Relaxed crystal structures

K2CoPt2S4 (C2/m), relaxed in r2SCAN:
{"group": "C2/m", "cell": {"a": 6.525, "b": 13.071, "c": 5.689, "beta": 120.36}, "sites": [["K", "4g", 0, 0.3433, 0], ["Co", "2a", 0, 0, 0], ["Pt", "2c", 0, 0, 0.5], ["Pt", "2d", 0, 0.5, 0.5], ["S", "8j", 0.1782, 0.1143, 0.3356]]}

Fe2CoP6 (P2/m), relaxed in r2SCAN:
{"group": "P2/m", "cell": {"a": 4.907, "b": 8.306, "c": 5.618, "beta": 90.05}, "sites": [["Fe", "1a", 0, 0, 0], ["Co", "2i", 0, 0.3352, 0], ["Fe", "1h", 0.5, 0.5, 0.5], ["Fe", "2l", 0.5, 0.1698, 0.5], ["P", "2m", 0.171, 0, 0.3686], ["P", "4o", 0.1734, 0.3326, 0.3717], ["P", "2n", 0.6712, 0.5, 0.1309], ["P", "4o", 0.6715, 0.1659, 0.1307]]}

Fe2CoP6 (P-1), relaxed in r2SCAN:
{"group": "P-1", "cell": {"a": 5.616, "b": 5.603, "c": 8.37, "alpha": 89.99, "beta": 119.84, "gamma": 90.02}, "sites": [["Fe", "1a", 0, 0, 0], ["Co", "2i", 0.0051, -0.0006, 0.3147], ["Fe", "1e", 0.5, 0.5, 0], ["Fe", "2i", 0.5114, 0.5024, 0.3358], ["P", "2i", 0.1742, 0.3689, 0.0581], ["P", "2i", 0.1768, 0.3681, 0.3861], ["P", "2i", 0.1673, 0.3705, 0.7282], ["P", "2i", 0.3398, 0.8714, 0.2737], ["P", "2i", 0.3288, 0.8687, 0.9475], ["P", "2i", 0.3073, 0.8731, 0.6038]]}

CoOs2P6 (P-1), relaxed in r2SCAN:
{"group": "P-1", "cell": {"a": 5.798, "b": 5.805, "c": 8.856, "alpha": 89.94, "beta": 120.69, "gamma": 89.95}, "sites": [["Os", "1a", 0, 0, 0], ["Co", "2i", 0.0047, -0.001, 0.3148], ["Os", "1e", 0.5, 0.5, 0], ["Os", "2i", 0.5162, 0.5047, 0.3392], ["P", "2i", 0.1659, 0.3726, 0.0564], ["P", "2i", 0.1639, 0.3641, 0.381], ["P", "2i", 0.1553, 0.3658, 0.7236], ["P", "2i", 0.3446, 0.8789, 0.2817], ["P", "2i", 0.3314, 0.8757, 0.9422], ["P", "2i", 0.297, 0.8806, 0.599]]}

CoOs2As6 (P-1), relaxed in r2SCAN:
{"group": "P-1", "cell": {"a": 6.129, "b": 6.11, "c": 9.181, "alpha": 89.94, "beta": 120.02, "gamma": 89.91}, "sites": [["Os", "1a", 0, 0, 0], ["Co", "2i", 0.0044, -0.0011, 0.3144], ["Os", "1e", 0.5, 0.5, 0], ["Os", "2i", 0.5156, 0.5036, 0.339], ["As", "2i", 0.1741, 0.3662, 0.0592], ["As", "2i", 0.1722, 0.358, 0.3842], ["As", "2i", 0.1638, 0.3602, 0.726], ["As", "2i", 0.3357, 0.8723, 0.2785], ["As", "2i", 0.3241, 0.8691, 0.9398], ["As", "2i", 0.2918, 0.8731, 0.5974]]}

CoOs2As4P2 (P-1), relaxed in r2SCAN:
{"group": "P-1", "cell": {"a": 6.001, "b": 5.996, "c": 9.089, "alpha": 90.1, "beta": 120.17, "gamma": 89.89}, "sites": [["Os", "1a", 0, 0, 0], ["Co", "2i", -0.0084, 0.003, 0.3065], ["Os", "1e", 0.5, 0.5, 0], ["Os", "2i", 0.5046, 0.4994, 0.3327], ["P", "2i", 0.1681, 0.3723, 0.056], ["As", "2i", 0.1675, 0.3583, 0.3838], ["As", "2i", 0.1653, 0.3565, 0.7269], ["As", "2i", 0.333, 0.8716, 0.278], ["P", "2i", 0.3315, 0.8746, 0.9456], ["As", "2i", 0.2919, 0.8756, 0.5971]]}

Co3Si2P4 (P21/c), relaxed in r2SCAN:
{"group": "P2_1/c", "cell": {"a": 7.384, "b": 5.679, "c": 5.719, "beta": 104.73}, "sites": [["Co", "2a", 0, 0, 0], ["Co", "4e", 0.3333, 0.0133, 0.3413], ["Si", "4e", 0.2819, 0.6409, 0.4522], ["P", "4e", 0.0551, 0.1282, 0.3823], ["P", "4e", 0.3983, 0.122, 0.7259]]}

FeCoNiSi2P4 (P-1), relaxed in r2SCAN:
{"group": "P-1", "cell": {"a": 5.725, "b": 5.692, "c": 8.132, "alpha": 89.73, "beta": 118.25, "gamma": 90.18}, "sites": [["Co", "1a", 0, 0, 0], ["Ni", "2i", -0.0094, 0.0142, 0.3265], ["Co", "1e", 0.5, 0.5, 0], ["Fe", "2i", 0.4936, 0.4874, 0.3326], ["P", "2i", 0.1731, 0.3711, 0.0579], ["P", "2i", 0.1765, 0.3831, 0.3977], ["Si", "2i", 0.1729, 0.3628, 0.7192], ["Si", "2i", 0.3354, 0.8573, 0.2828], ["P", "2i", 0.329, 0.8712, 0.9492], ["P", "2i", 0.3292, 0.8735, 0.6007]]}

Fe2CoAs2P4 (P-1), relaxed in r2SCAN:
{"group": "P-1", "cell": {"a": 5.733, "b": 5.708, "c": 8.547, "alpha": 90.05, "beta": 119.9, "gamma": 89.92}, "sites": [["Fe", "1a", 0, 0, 0], ["Co", "2i", 0.0091, 0.0082, 0.3087], ["Fe", "1e", 0.5, 0.5, 0], ["Fe", "2i", 0.4982, 0.5067, 0.3341], ["P", "2i", 0.1746, 0.3711, 0.0589], ["P", "2i", 0.1889, 0.3611, 0.39], ["As", "2i", 0.1631, 0.3677, 0.7252], ["P", "2i", 0.3268, 0.8656, 0.2664], ["P", "2i", 0.3284, 0.8684, 0.949], ["As", "2i", 0.3089, 0.8735, 0.6053]]}

Fe2CoAs2P4 (P21/c), relaxed in r2SCAN:
{"group": "P2_1/c", "cell": {"a": 17.172, "b": 5.705, "c": 5.722, "beta": 120.11}, "sites": [["Fe", "4e", 0.0799, -0.0001, 0.0045], ["Fe", "4e", 0.2384, 0.0034, 0.0062], ["Co", "4e", 0.3995, 0.0031, 0.0144], ["P", "4e", 0.0525, 0.8701, 0.3314], ["P", "4e", 0.2125, 0.8697, 0.3378], ["As", "4e", 0.3762, 0.8657, 0.3445], ["As", "4e", 0.5527, 0.8678, 0.2788], ["P", "4e", 0.7326, 0.8694, 0.3153], ["P", "4e", 0.8933, 0.8687, 0.3242]]}

Fe2CoAs2P4 (Pbca), relaxed in r2SCAN:
{"group": "Pbca", "cell": {"a": 29.743, "b": 5.706, "c": 5.702}, "sites": [["Fe", "8c", 0.0399, -0.0001, 0.8842], ["Fe", "8c", 0.1191, 0.0032, 0.6472], ["Co", "8c", 0.1997, 0.0075, 0.4146], ["P", "8c", 0.0262, 0.8699, 0.2525], ["P", "8c", 0.1062, 0.8707, 0.0187], ["As", "8c", 0.1872, 0.8602, 0.7785], ["As", "8c", 0.2248, 0.1251, 0.041], ["P", "8c", 0.1338, 0.1319, 0.2823], ["P", "8c", 0.0534, 0.1313, 0.5147]]}
